Relaxed structures: amorphous SiO2/HfO2 with an oxide layer of 50% Ba and 50% U

Each slab has the added oxide between SiO2 below and HfO2 above. Learned potentials melted, quenched and relaxed it. DFT then relaxed only its middle, for up to 12 steps.

A slab (Ba4Hf24O112Si24U4), relaxed in r2SCAN:
168
Lattice="10.5 0 0 0 10.5 0 0 0 30" pbc="T T F"
O 6.931 1.698 5.207
O 6.355 4.455 5.437
O 7.755 9.486 5.431
O 8.863 3.273 5.556
O 6.727 7.056 5.706
O 9.401 7.14 5.794
Si 7.271 3.165 5.851
Si 6.895 0.259 6.009
O 0.881 2.665 6.044
O 5.298 10.439 6.011
O 4.234 6.1 6.121
Si 8.002 7.991 6.093
Si 5.842 5.8 6.252
O 1.516 6.285 6.26
O 3.029 1.208 6.629
Si 10.006 3.238 6.693
O 3.01 3.944 6.651
Si 2.876 5.554 6.845
Si 10.464 6.344 6.8
Si 2.219 2.569 6.963
O 10.113 4.796 7.139
Si 4.367 0.51 7.214
O 7.133 3.147 7.464
O 7.339 0.576 7.567
O 8.03 8.326 7.678
O 6.109 5.636 7.839
O 9.803 2.257 8.012
O 5.075 1.674 8.117
O 10.271 7.116 8.224
O 4.183 9.731 8.176
Si 6.678 1.872 8.334
O 2.779 5.827 8.444
O 1.797 2.549 8.543
Si 8.895 7.682 8.882
Si 0.364 2.131 9.185
O 5.613 7.762 9.157
Si 6.406 6.356 9.263
O 8.002 6.522 9.498
Si 4.447 8.817 9.521
O 0.181 0.641 9.786
O 6.961 2.208 9.848
Si 2.617 6.443 9.938
O 3.066 8.01 9.854
O 9.349 8.795 9.945
O 0.009 3.303 10.213
O 6.034 5.607 10.634
Si 9.648 10.194 10.642
O 1.181 6.307 10.7
O 3.56 5.585 10.931
O 4.954 9.54 10.914
O 8.261 0.405 11.009
Si 7.358 1.716 11.339
Si 9.97 3.282 11.722
Si 4.919 5.811 11.807
O 8.442 2.818 11.934
O 10.441 9.954 12.042
O 9.937 4.843 12.145
Si 0.788 5.792 12.208
Si 5.548 8.879 12.347
O 6.167 1.728 12.363
O 0.459 2.133 12.362
O 4.802 7.366 12.401
O 7.075 8.752 12.646
Ba 3.646 2.576 12.702
O 1.824 4.72 12.911
O 5.11 4.717 12.929
Si 0.568 0.629 12.988
O 0.539 6.94 13.296
O 2.071 0.317 13.385
O 4.764 9.724 13.588
Ba 7.131 3.591 14.204
Ba 2.66 8.011 14.316
O 10.325 0.517 14.404
Ba 8.946 8.55 14.359
O 9.934 3.503 14.567
Si 4.797 0.003 15.035
U 0.961 4.429 14.978
O 1.954 2.618 15.108
O 5.359 1.538 15.194
O 8.048 0.681 15.46
O 2.473 5.555 15.548
Hf 1.438 0.633 15.626
O 3.33 10.361 15.685
O 5.696 5.236 15.817
O 9.858 5.87 15.889
O 5.889 9.793 16.05
O 0.777 9.197 16.239
U 6.884 0.938 16.837
O 4.249 7.62 16.843
U 4.329 5.657 17.011
O 7.545 2.779 17.122
O 8.028 8.195 17.13
O 0.573 4.18 17.327
O 0.662 1.22 17.363
Si 10.226 5.603 17.425
O 3.706 3.811 17.458
O 0.691 6.789 17.967
Hf 0.541 8.749 18.128
O 8.417 0.096 18.412
O 9.091 5.267 18.578
Hf 0.829 2.653 18.651
O 3.25 6.342 18.719
O 5.729 9.694 18.718
O 5.851 1.798 18.835
O 2.367 9.118 18.796
O 5.779 4.39 18.912
O 5.9 7.057 18.899
U 7.558 8.618 18.902
O 2.643 1.576 19.004
Hf 4.163 8.286 19.05
O 9.409 2.495 19.249
Hf 7.506 3.259 19.194
Hf 4.034 3.146 19.383
O 9.426 7.927 19.372
O 2.036 4 19.683
O 0.334 9.989 19.893
Hf 9.277 0.739 20.349
Hf 2.225 0.255 20.396
Hf 9.239 6.141 20.427
Hf 5.75 0.47 20.465
Hf 2.481 5.736 20.489
Hf 5.881 5.743 20.469
O 7.691 4.671 20.631
O 4.062 9.786 20.57
O 7.532 9.805 20.665
O 7.483 1.893 20.835
O 4.194 4.58 20.835
O 0.666 1.734 20.886
O 0.666 6.633 20.904
O 7.546 7.146 20.912
O 4.115 7.159 20.888
O 4.246 1.838 20.971
O 9.364 0.647 22.57
O 2.365 0.653 22.573
O 5.868 0.654 22.572
O 2.36 5.902 22.571
O 5.866 5.904 22.568
O 9.369 5.897 22.569
O 2.366 3.178 22.761
O 5.865 3.18 22.759
O 9.365 3.173 22.765
O 2.366 8.428 22.762
O 5.865 8.43 22.76
O 9.367 8.425 22.762
Hf 7.614 7.311 23.049
Hf 0.616 2.059 23.054
Hf 4.115 2.063 23.054
Hf 7.614 2.06 23.055
Hf 0.615 7.308 23.055
Hf 4.114 7.314 23.051
Hf 5.866 4.647 24.15
Hf 2.365 4.646 24.153
Hf 9.366 4.645 24.153
Hf 2.366 9.895 24.154
Hf 5.866 9.896 24.153
Hf 9.365 9.893 24.153
O 0.613 0.685 24.525
O 4.116 0.687 24.524
O 7.616 0.687 24.529
O 0.613 5.936 24.53
O 4.114 5.938 24.521
O 7.615 5.938 24.521
O 0.617 3.494 24.58
O 4.116 3.497 24.579
O 7.612 3.497 24.58
O 0.616 8.744 24.581
O 4.117 8.746 24.581
O 7.614 8.745 24.576

A slab (Ba4Hf24O112Si24U4), relaxed in r2SCAN:
168
Lattice="10.5 0 0 0 10.5 0 0 0 30" pbc="T T F"
O 0.493 5.216 5.084
O 2.573 7.153 5.271
O 10.473 7.84 5.527
O 10.097 2.412 5.687
Si 1.056 6.641 5.709
O 5.292 7.533 5.791
O 3.752 9.564 5.824
O 7.954 8.522 5.937
Si 0.107 3.94 6.076
Si 3.743 7.962 6.124
O 7.368 5.939 6.151
O 5.491 1.182 6.29
Si 6.806 7.455 6.407
O 10.063 10.273 6.414
Si 9.496 8.738 6.479
O 2.925 1.389 6.563
Si 4.159 0.345 6.716
O 8.011 1.134 6.824
Si 9.605 1.288 6.795
O 1.523 3.655 6.78
O 6.892 3.44 6.944
O 9.396 4.462 7.013
Si 6.64 1.864 7.221
Si 7.82 4.749 7.177
O 1.114 6.364 7.301
Si 2.595 2.684 7.453
O 3.295 7.754 7.688
O 3.906 3.559 7.772
O 6.683 7.696 8.019
O 9.544 8.254 8.04
O 5.128 5.672 8.24
O 10.08 1.79 8.289
O 4.412 10.347 8.252
Si 2.109 6.927 8.433
O 7.615 5.301 8.695
O 6.284 1.548 8.787
O 2.072 2.208 8.889
Si 4.027 4.717 8.893
Si 6.416 6.373 8.903
O 2.737 5.642 9.164
Si 5.392 0.33 9.436
Si 0.55 2.345 9.454
O 1.244 7.68 9.545
Si 10.156 8.155 9.52
O 6.264 9.598 9.946
O 0.285 3.83 10.045
O 10.373 9.591 10.192
O 4.386 4.094 10.368
O 6.206 7.007 10.385
O 9.211 7.187 10.356
O 4.446 0.755 10.655
O 0.348 1.479 10.767
Si 6.378 8.476 11.126
Si 0.477 0.024 11.355
Si 0.637 4.287 11.585
O 2.214 4.706 11.67
O 2.089 10.291 11.69
Si 3.574 3.82 11.784
O 7.795 8.945 11.777
Si 3.4 0.814 11.872
O 2.908 2.337 11.863
O 0.053 5.734 11.874
Si 9.186 6.595 11.911
O 5.256 8.565 12.281
O 7.851 5.945 12.368
Ba 2.446 7.394 12.363
O 10.035 10.306 12.633
O 0.136 3.263 12.706
O 9.771 7.791 12.911
Si 8.901 9.166 12.942
O 4.321 4.212 13.138
O 4.172 0.527 13.257
Ba 6.825 4.622 14.193
Si 10.272 3.242 14.317
O 8.141 9.503 14.297
O 2.209 5.935 14.364
O 3.555 8.646 14.351
U 5.19 9.564 14.368
O 9.576 1.797 14.639
O 9.266 4.411 14.72
O 1.165 3.433 15.138
O 6.364 0.776 15.156
U 3.046 4.501 15.266
O 5.913 8.102 15.5
O 4.87 5.481 15.828
U 8.721 0.391 15.958
O 3.777 2.774 15.96
O 10.342 9.981 16.342
O 4.323 10.29 16.351
Ba 10.155 5.549 16.774
U 5.216 1.438 16.942
O 2.322 5.37 16.956
O 6.195 2.962 17.105
Hf 5.587 6.874 17.051
O 7.564 9.694 17.139
O 7.384 6.126 17.291
O 8.493 1.808 17.376
Ba 2.186 9.503 17.877
O 3.937 7.231 18.291
O 3.838 1.252 18.568
O 1.042 7.282 18.743
O 6.321 0.822 18.882
O 1.139 1.115 18.899
O 3.757 4.143 18.949
O 8.956 4.366 18.853
O 6.284 7.719 18.949
O 1.165 4.194 18.974
Hf 2.536 5.866 19.024
Hf 7.528 9.453 19.139
Hf 7.758 2.594 19.21
O 6.52 4.278 19.246
O 8.849 7.94 19.339
Hf 2.445 2.598 19.375
Hf 7.706 6.009 19.386
O 8.856 0.271 19.637
O 3.925 9.504 20.283
Hf 4.987 0.742 20.489
Hf 0.004 0.834 20.5
Hf 5.027 4.237 20.55
Hf 10.31 4.271 20.487
Hf 0.015 7.584 20.456
Hf 4.922 7.776 20.481
O 9.203 2.551 20.597
O 3.876 6.047 20.637
O 9.205 5.961 20.792
O 3.858 2.434 20.854
O 6.429 2.411 20.929
O 1.254 5.948 20.938
O 0.8 9.455 20.87
O 6.43 9.508 20.925
O 1.205 2.563 21.024
O 6.4 6.082 20.99
O -0.001 0.742 22.622
O 5.248 0.744 22.627
O 0 4.243 22.619
O 5.248 4.248 22.629
O 5.248 7.744 22.629
O 10.497 7.742 22.619
O 2.528 0.741 22.826
O 7.778 0.741 22.813
O 2.53 4.24 22.823
O 7.779 4.241 22.814
O 2.529 7.743 22.824
O 7.775 7.739 22.821
Hf 1.416 2.49 23.108
Hf 6.663 2.49 23.104
Hf 1.416 5.991 23.105
Hf 6.661 5.989 23.112
Hf 1.415 9.49 23.108
Hf 6.663 9.491 23.107
Hf 4.003 0.741 24.214
Hf 9.249 0.739 24.205
Hf 4.001 4.241 24.215
Hf 9.251 4.238 24.204
Hf 4.001 7.741 24.216
Hf 9.252 7.737 24.205
O 0.047 2.493 24.579
O 2.856 2.491 24.64
O 5.298 2.494 24.581
O 8.105 2.488 24.628
O 0.047 5.988 24.576
O 2.855 5.991 24.635
O 5.298 5.992 24.591
O 8.106 5.987 24.634
O 0.048 9.487 24.579
O 2.857 9.492 24.639
O 5.3 9.493 24.585
O 8.107 9.492 24.628

A slab (Ba4Hf24O112Si24U4), relaxed in r2SCAN:
168
Lattice="10.5 0 0 0 10.5 0 0 0 30" pbc="T T F"
O 1.396 0.926 5.226
O 4.021 1.155 5.267
O 2.792 8.955 5.272
O 6.609 2.054 5.421
O 0.823 3.657 5.531
Si 2.76 0.124 5.686
O 9.337 1.757 5.673
O 4.261 6.503 5.723
O 4.731 3.863 5.796
Si 0.438 2.083 5.916
Si 5.057 2.26 5.954
O 1.676 6.366 6.12
Si 2.963 7.455 6.103
O 9.622 5.495 6.332
Si 7.914 2.068 6.426
Si 0.707 5.04 6.47
Si 5.08 5.308 6.521
O 6.716 5.609 6.534
O 8.079 3.522 7.13
Si 8.201 5.135 7.103
O 2.84 0.066 7.305
O 0.707 1.94 7.498
O 7.493 1.018 7.617
O 5.08 1.998 7.566
O 3.342 8.028 7.58
O 5.368 9.921 7.88
O 1.086 4.467 7.982
O 4.499 5.243 8.05
Si 3.788 9.513 8.073
Si 6.01 0.874 8.296
O 8.447 5.785 8.559
Si 0.792 3.009 8.701
O 8.787 8.349 9.032
O 9.872 3.076 9.39
O 0.82 8.75 9.364
O 9.72 0.39 9.498
Si 4.83 5.064 9.621
O 1.927 2.554 9.746
Si 8.589 6.898 9.711
O 3.495 9.662 9.694
Si 9.915 9.291 9.779
O 5.821 0.881 9.925
O 6.166 4.189 9.914
Si 9.468 1.78 10.246
O 7.911 2.008 10.342
O 3.473 4.477 10.281
Ba 2.089 6.941 10.266
O 4.94 6.502 10.362
O 9.867 6.349 10.586
O 7.383 6.995 10.747
Si 2.274 3.619 10.92
O 0.939 4.503 11.14
O 1.44 0.132 11.229
Si 6.752 1.298 11.192
Si 2.941 9.932 11.214
Si 6.89 4.046 11.395
O 9.402 9.11 11.369
O 8.51 4.245 11.46
Si 6.035 6.756 11.609
O 10.213 1.904 11.7
Si 9.94 5.1 11.655
O 2.803 8.579 12.033
O 3.86 0.528 12.12
O 6.317 2.633 12.054
O 7.379 0.161 12.153
O 2.822 2.968 12.267
O 6.255 5.244 12.296
Si 0.555 0.719 12.438
O 5.644 7.845 12.636
Si 8.634 9.71 12.655
Si 3.204 1.64 13.128
O 10.059 5.383 13.174
O 3.054 5.631 13.224
O 9.899 0.04 13.36
O 1.694 1.049 13.565
O 8.145 8.781 13.858
Ba 3.849 8.056 14.233
O 3.864 2.156 14.466
U 3.008 4.502 14.749
O 1.378 3.567 14.84
Ba 8.599 4.314 14.767
O 10.063 7.035 15.326
O 4.662 5.624 15.445
O 7.404 6.506 15.606
O 2.121 6.125 15.87
U 8.59 8.203 15.883
Ba 1.375 1.137 16.191
O 9.935 9.635 16.726
O 6.962 8.959 16.815
O 3.05 9.404 16.801
O 3.113 3.562 16.948
Hf 5.993 5.909 16.897
Hf 0.508 6.14 16.935
O 6.731 4.141 16.978
O 10.109 4.372 16.991
O 9.412 7.331 17.754
O 1.357 7.629 18.41
O 4.733 7.616 18.36
O 7.041 6.85 18.475
O 8.412 2.317 18.598
O 1.325 2.438 18.612
O 4.89 5.049 18.63
U 3.11 8.925 18.634
O 4.902 2.456 18.704
O 1.356 5.094 18.7
Hf 10.168 9.024 18.727
O 4.907 10.182 18.708
O 1.346 10.279 18.652
U 3.149 3.682 18.85
Hf 6.748 3.577 18.947
Hf 6.523 8.896 18.851
O 8.322 9.847 18.944
Hf 10.053 3.668 18.966
O 8.394 4.797 19.061
Hf 8.368 0.999 20.21
Hf 4.93 1.063 20.246
Hf 4.951 6.387 20.211
Hf 8.214 6.4 20.187
Hf 1.306 1.09 20.253
Hf 1.265 6.394 20.258
O 3.08 7.538 20.305
O 10 7.497 20.254
O 3.096 2.272 20.442
O 6.673 2.192 20.478
O 10.097 2.201 20.477
O 3.144 4.986 20.61
O 6.52 7.655 20.619
O 3.106 10.235 20.595
O 10.196 10.188 20.624
O 10.279 4.945 20.681
O 6.5 4.979 20.652
O 6.546 10.229 20.654
O 1.354 0.856 22.325
O 4.864 0.856 22.327
O 8.354 0.857 22.328
O 1.358 6.107 22.325
O 4.862 6.105 22.326
O 8.356 6.107 22.326
O 1.358 3.576 22.514
O 4.86 3.575 22.516
O 8.363 3.576 22.518
O 1.354 8.827 22.528
O 4.858 8.827 22.525
O 8.352 8.825 22.527
Hf 3.11 4.69 22.803
Hf 6.611 4.693 22.803
Hf 10.11 4.691 22.804
Hf 3.106 9.938 22.809
Hf 6.606 9.943 22.814
Hf 10.103 9.939 22.811
Hf 1.356 2.103 23.908
Hf 4.858 2.104 23.91
Hf 8.358 2.105 23.912
Hf 1.355 7.35 23.914
Hf 4.856 7.351 23.914
Hf 8.353 7.351 23.915
O 3.106 0.804 24.281
O 6.607 0.808 24.291
O 10.104 0.805 24.284
O 3.107 3.246 24.327
O 10.111 3.249 24.334
O 6.609 3.251 24.329
O 3.106 6.051 24.281
O 6.607 6.053 24.285
O 10.107 6.053 24.283
O 3.106 8.494 24.337
O 6.603 8.498 24.343
O 10.102 8.495 24.339

A slab (Ba4Hf24O112Si24U4), relaxed in r2SCAN:
168
Lattice="10.5 0 0 0 10.5 0 0 0 30" pbc="T T F"
O 1.267 0.123 5.163
O 2.345 2.781 5.335
O 0.49 7.967 5.268
O 6.557 0.323 5.358
O 9.202 10.196 5.404
O 3.813 0.568 5.475
O 9.549 5.747 5.656
Si 0.176 9.542 5.736
Si 2.338 1.19 5.793
O 1.743 5.409 5.821
O 5.148 8.707 5.764
O 7.135 4.186 5.981
O 4.388 4.452 6.049
Si 5.132 10.328 6.021
Si 0.481 6.482 6.054
O 7.004 6.656 6.077
Si 2.765 4.144 6.191
Si 7.849 10.387 6.289
Si 8.097 5.47 6.357
Si 6.256 7.944 6.696
Si 5.749 4.013 6.872
O 7.51 8.94 6.96
O 0.181 9.492 7.35
O 1.971 1.234 7.377
O 5.652 2.505 7.426
O 5.297 0.058 7.646
O 7.8 0.941 7.55
O 0.517 6.892 7.628
O 2.685 3.723 7.761
O 8.501 5.274 7.932
O 5.387 7.601 8.026
Si 6.307 1.23 8.198
O 5.978 4.854 8.262
Si 0.326 8.301 8.418
Si 2.272 2.344 8.506
Si 7.362 5.202 9.055
O 1.722 8.424 9.141
O 9.564 8.239 9.387
O 0.956 2.076 9.506
Si 5.049 8.139 9.528
O 3.432 2.407 9.674
O 6.683 1.276 9.783
O 7.543 6.585 9.841
O 3.894 9.244 9.963
O 7.637 4.033 10.12
O 6.358 8.832 10.158
O 4.601 6.751 10.251
Si 8.993 7.129 10.455
Si 2.37 8.967 10.479
O 9.338 0.968 10.721
Si 0.478 1.153 10.766
O 9.985 6.027 10.935
O 1.46 10.298 10.887
Si 3.685 3.382 10.961
O 2.901 4.852 10.982
Si 7.721 1.142 11.071
O 5.249 3.637 11.075
Si 3.507 6.349 11.364
Si 6.784 3.842 11.478
O 2.475 7.641 11.496
Si 7.036 8.8 11.617
O 8.472 8.077 11.687
O 7.457 2.458 12.021
O 7.253 10.369 11.976
O 0.705 1.967 12.211
O 3.276 2.544 12.289
O 6.819 5.184 12.401
O 6.167 7.911 12.676
O 4.287 6.099 12.77
Si 5.865 6.334 13.149
Si 2.05 2.173 13.246
Ba 10.493 5.088 13.158
O 10.205 9.468 13.244
O 2.054 0.731 13.989
U 10.409 0.41 14.325
O 1.669 3.319 14.314
O 8.521 0.842 14.608
O 6.174 6.258 14.688
O 8.806 3.743 14.797
Ba 8.203 7.917 15.07
O 0.115 6.563 15.215
O 6.375 2.639 15.866
O 0.09 1.642 15.97
O 10.212 9.552 16.017
O 3.509 2.446 16.18
U 8.316 2.592 16.181
U 1.863 3.015 16.704
Ba 5.435 4.95 16.673
Ba 5.329 0.379 16.99
O 0.356 4.181 16.979
O 6.614 8.336 17.039
Hf 0.245 6.412 17.092
O 7.887 1.102 17.416
O 8.986 7.07 17.451
O 2.058 0.698 17.584
O 7.945 4.261 17.554
O 2.891 4.675 17.558
O 1.301 8.132 17.698
U 0.252 10.21 17.867
Hf 7.542 7.945 18.655
O 10.04 1.494 18.838
O 9.075 9.478 18.808
O 4.501 1.865 19.023
O 6.361 6.106 19.072
O 1.825 2.805 19.188
O 1.049 6.071 19.179
O 6.635 9.78 19.326
Hf 7.843 4.629 19.498
Hf 8.079 0.819 19.623
O 7.114 2.655 19.558
Hf 2.561 4.655 19.615
Hf 2.181 8.012 19.556
O 3.734 9.416 19.631
O 1.221 9.879 19.611
Hf 2.804 0.899 19.755
O 3.605 6.577 19.864
O 8.711 6.577 20.084
O 9.57 4.179 20.37
O 4.224 4.213 20.616
Hf 5.421 2.523 20.749
Hf 0.117 2.433 20.782
Hf 5.314 6.066 20.835
Hf 10.422 6.047 20.914
Hf 5.341 9.769 20.89
O 9.193 1.191 21.17
O 1.246 7.654 21.248
O 6.155 7.889 21.223
O 6.642 0.835 21.293
O 4.145 0.929 21.28
O 1.588 1.214 21.314
O 1.386 4.473 21.301
O 6.642 4.502 21.261
O 0.154 2.652 22.968
O 5.4 2.657 22.974
O 0.145 6.155 22.972
O 5.397 6.151 22.959
O 0.147 9.646 22.974
O 5.4 9.647 22.967
O 2.678 2.65 23.167
O 7.926 2.654 23.162
O 2.671 6.151 23.16
O 7.924 6.154 23.171
O 2.675 9.649 23.162
O 7.926 9.655 23.175
Hf 1.563 0.9 23.453
Hf 6.813 0.904 23.457
Hf 1.561 4.401 23.451
Hf 6.81 4.404 23.452
Hf 1.557 7.901 23.456
Hf 6.812 7.903 23.452
Hf 4.148 6.15 24.544
Hf 4.146 9.648 24.549
Hf 4.146 2.651 24.556
Hf 9.397 2.653 24.551
Hf 9.396 6.152 24.559
Hf 9.398 9.652 24.561
O 0.191 0.903 24.924
O 5.439 0.9 24.925
O 0.19 4.404 24.924
O 5.44 4.407 24.924
O 0.19 7.903 24.934
O 5.439 7.897 24.92
O 3 0.899 24.98
O 8.251 0.909 24.985
O 2.999 4.402 24.977
O 8.249 4.401 24.981
O 2.999 7.901 24.976
O 8.248 7.904 24.986

A slab (Ba4Hf24O112Si24U4), relaxed in r2SCAN:
168
Lattice="10.5 0 0 0 10.5 0 0 0 30" pbc="T T F"
O 7.506 3.908 5.055
O 5.923 6.235 5.245
O 10.264 2.8 5.333
Si 8.931 3.667 5.841
Si 6.281 4.722 5.816
O 4.933 3.802 5.888
O 3.517 6.931 5.874
O 5.306 8.948 5.887
O 1.143 0.468 5.963
O 2.437 2.69 5.969
Si 5.055 7.336 6.111
O 4.754 1.205 6.181
Si 0.943 2.064 6.248
O 9.44 5.187 6.151
O 1.452 8.335 6.369
Si 3.985 2.627 6.518
O 1.377 5.684 6.694
Si 4.836 10.209 6.845
Si 2.263 7.018 6.877
Si 1.723 9.815 6.948
O 8.547 2.899 7.224
O 6.855 5.044 7.306
O 3.308 9.922 7.273
Si 10.419 5.594 7.372
O 5.298 7.05 7.698
O 0.447 2.175 7.818
O 3.798 2.827 8.122
O 10.167 6.987 8.149
O 5.816 10.239 8.151
Si 6.586 6.3 8.29
Si 9.658 3 8.403
O 7.691 7.498 8.355
O 1.031 9.946 8.369
O 2.628 7.058 8.457
O 10.247 4.505 8.555
Si 9.067 7.512 9.192
Si 6.081 0.31 9.67
O 5.597 1.871 9.715
Si 4.122 2.558 9.668
O 8.846 2.651 9.743
O 9.509 8.962 9.717
Si 0.486 9.602 9.799
O 6.492 5.81 9.853
Si 2.608 7.4 10.017
O 7.617 0.126 10.179
O 3.981 4.035 10.3
O 3.056 1.575 10.407
O 0.492 0.554 10.479
O 8.941 6.512 10.45
O 4.014 7.997 10.468
O 1.389 8.398 10.461
O 5.309 10.063 10.873
O 2.41 6.091 10.97
Si 7.567 5.907 11.097
Si 8.529 2.961 11.316
Si 3.38 4.898 11.514
O 7.908 4.406 11.605
Si 4.368 9.029 11.68
Si 7.969 0.243 11.79
Si 0.156 1.243 11.907
O 10.024 2.737 11.948
Si 2.99 1.046 11.962
O 7.575 1.83 12.011
O 3.042 9.928 12.016
O 7.183 6.879 12.318
O 9.504 0.209 12.4
O 2.387 4.055 12.535
O 4.572 5.167 12.571
O 7.348 9.502 12.581
O 1.541 1.294 12.694
O 4.148 1.806 12.756
O 4.691 8.277 13.043
Si 7.758 8.082 13.302
Ba 1.277 7.504 13.546
O 9.278 7.839 13.728
U 3.859 3.567 13.951
O 6.935 8.13 14.722
O 2.371 2.659 15.039
O 4.826 10.403 15.034
O 5.235 3.063 15.058
U 4.881 8.554 15.288
O 0.46 5.835 15.402
O 3.13 5.012 15.522
O 2.966 8.313 15.461
U 1.16 4.203 16.204
O 9.827 3.617 16.434
O 5.24 6.824 16.376
Ba 8.548 6.942 16.414
Ba 4.013 1.514 17.023
Ba 9.697 1.089 17.243
Hf 4.133 5.452 17.315
O 1.589 2.69 17.547
O 5.181 3.863 17.639
O 9.009 9.106 17.604
O 5.24 9.432 17.579
O 2.182 5.116 17.96
O 4.403 5.651 19.302
O 7.085 7.864 19.3
O 3.512 0.087 19.45
O 10.332 2.545 19.405
O 7.227 2.607 19.402
O 0.271 7.88 19.436
O 3.511 8.013 19.393
O 0.195 10.411 19.438
O 7.16 10.406 19.436
Hf 1.623 3.716 19.496
O 10.436 5.064 19.477
O 7.25 5.15 19.485
U 5.38 9.145 19.499
O 3.591 2.938 19.557
Hf 8.944 9.032 19.557
Hf 5.507 3.867 19.697
Hf 1.845 9.105 19.934
Hf 8.811 3.831 19.971
Hf 0.168 6.476 20.933
Hf 0.04 1.215 21.019
Hf 7.139 1.235 20.999
Hf 3.568 1.415 21
Hf 3.652 6.511 20.972
Hf 7.125 6.517 20.961
O 1.738 2.372 21.112
O 1.997 5.111 21.149
O 8.886 7.565 21.061
O 5.38 7.71 21.147
O 5.409 2.358 21.171
O 1.909 7.654 21.338
O 8.829 2.397 21.418
O 5.378 10.344 21.358
O 8.887 10.334 21.382
O 5.405 5.109 21.464
O 8.868 5.12 21.513
O 1.855 10.376 21.49
O 0.136 0.997 23.113
O 3.635 0.998 23.112
O 7.136 1.002 23.112
O 0.138 6.246 23.099
O 3.634 6.245 23.096
O 7.131 6.249 23.095
O 0.139 3.716 23.295
O 3.635 3.716 23.297
O 7.136 3.72 23.299
O 0.134 8.97 23.303
O 3.634 8.971 23.303
O 7.136 8.974 23.307
Hf 1.887 4.832 23.578
Hf 5.385 4.832 23.577
Hf 8.888 4.832 23.576
Hf 1.885 10.085 23.595
Hf 5.385 10.084 23.594
Hf 8.886 10.086 23.596
Hf 0.137 2.25 24.693
Hf 3.635 2.248 24.694
Hf 7.137 2.25 24.694
Hf 0.135 7.494 24.686
Hf 3.634 7.491 24.685
Hf 7.134 7.492 24.685
O 8.883 6.197 25.049
O 1.888 0.951 25.071
O 5.386 0.95 25.07
O 8.886 0.952 25.071
O 1.885 3.394 25.112
O 5.384 3.393 25.11
O 8.889 3.395 25.109
O 1.888 6.196 25.055
O 5.383 6.195 25.053
O 1.883 8.638 25.116
O 5.383 8.636 25.114
O 8.886 8.638 25.118
